Relaxed structures: CuZn(110) on Ta-ended TaN(10−11) (tungsten carbide structure)

The metal film is strained to fit the substrate, and the learned potential PET-MAD placed it. DFT then relaxed the substrate's upper half and the film's two nearest planes, with the rest of the film rigid.

The substrate's slab alone (20 N and 20 Ta atoms), relaxed in r2SCAN+rVV10:
40
Lattice="-5.153 -2.7372 0 6.1273 -5.4745 0 0 0 27.5763" pbc="T T F"
N -1.129 -5.844 5.5
N 2.979 -5.844 5.5
N -4.193 -3.107 5.5
N -0.085 -3.107 5.5
Ta 1.107 -6.698 5.764
Ta -1.956 -3.961 5.764
Ta 2.152 -3.961 5.764
Ta -0.912 -1.223 5.764
N 1.076 -5.117 7.324
N 5.185 -5.117 7.324
N -1.987 -2.38 7.324
N 2.121 -2.38 7.324
Ta -0.984 -5.898 7.636
Ta 3.124 -5.898 7.636
Ta -4.048 -3.16 7.636
Ta 0.06 -3.16 7.636
N 2.125 -7.083 9.235
N -0.939 -4.346 9.235
N 3.169 -4.346 9.235
N 0.106 -1.608 9.235
Ta 1.115 -5.13 9.552
Ta 5.223 -5.13 9.552
Ta -1.948 -2.392 9.552
Ta 2.16 -2.392 9.552
N 0.121 -6.318 11.167
N 4.23 -6.318 11.167
N -2.942 -3.58 11.167
N 1.166 -3.58 11.167
Ta 2.165 -7.097 11.458
Ta -0.899 -4.36 11.458
Ta 3.21 -4.36 11.458
Ta 0.146 -1.623 11.458
N -1.858 -5.562 12.994
N 2.251 -5.562 12.994
N -4.921 -2.825 12.994
N -0.813 -2.825 12.994
Ta 0.141 -6.325 13.332
Ta 4.25 -6.325 13.332
Ta -2.922 -3.588 13.332
Ta 1.186 -3.588 13.332

The strained film alone (16 Cu and 16 Zn atoms), relaxed in r2SCAN+rVV10:
32
Lattice="-5.153 -2.7372 0 6.1273 -5.4745 0 0 0 27.5763" pbc="T T F"
Zn 1.045 -6.358 15.356
Zn 3.621 -4.989 15.356
Zn -3.307 -4.305 15.356
Zn -0.731 -2.937 15.356
Cu -1.131 -5.332 15.641
Cu 1.446 -3.963 15.641
Cu -2.906 -1.91 15.641
Cu -0.33 -0.541 15.641
Cu -0.243 -7.04 17.544
Cu 2.333 -5.671 17.544
Cu -2.019 -3.618 17.544
Cu 0.558 -2.25 17.544
Zn 0.157 -4.645 17.651
Zn 2.734 -3.276 17.651
Zn -4.195 -2.592 17.651
Zn -1.618 -1.223 17.651
Zn 1.046 -6.353 19.697
Cu -1.13 -5.327 19.697
Zn 3.622 -4.985 19.697
Zn -3.306 -4.301 19.697
Cu 1.446 -3.958 19.697
Zn -0.73 -2.932 19.697
Cu -2.906 -1.905 19.697
Cu -0.329 -0.537 19.697
Cu -0.243 -7.038 21.752
Cu 2.334 -5.669 21.752
Zn 0.158 -4.643 21.752
Cu -2.018 -3.616 21.752
Zn 2.734 -3.274 21.752
Zn -4.194 -2.59 21.752
Cu 0.559 -2.247 21.752
Zn -1.617 -1.221 21.752
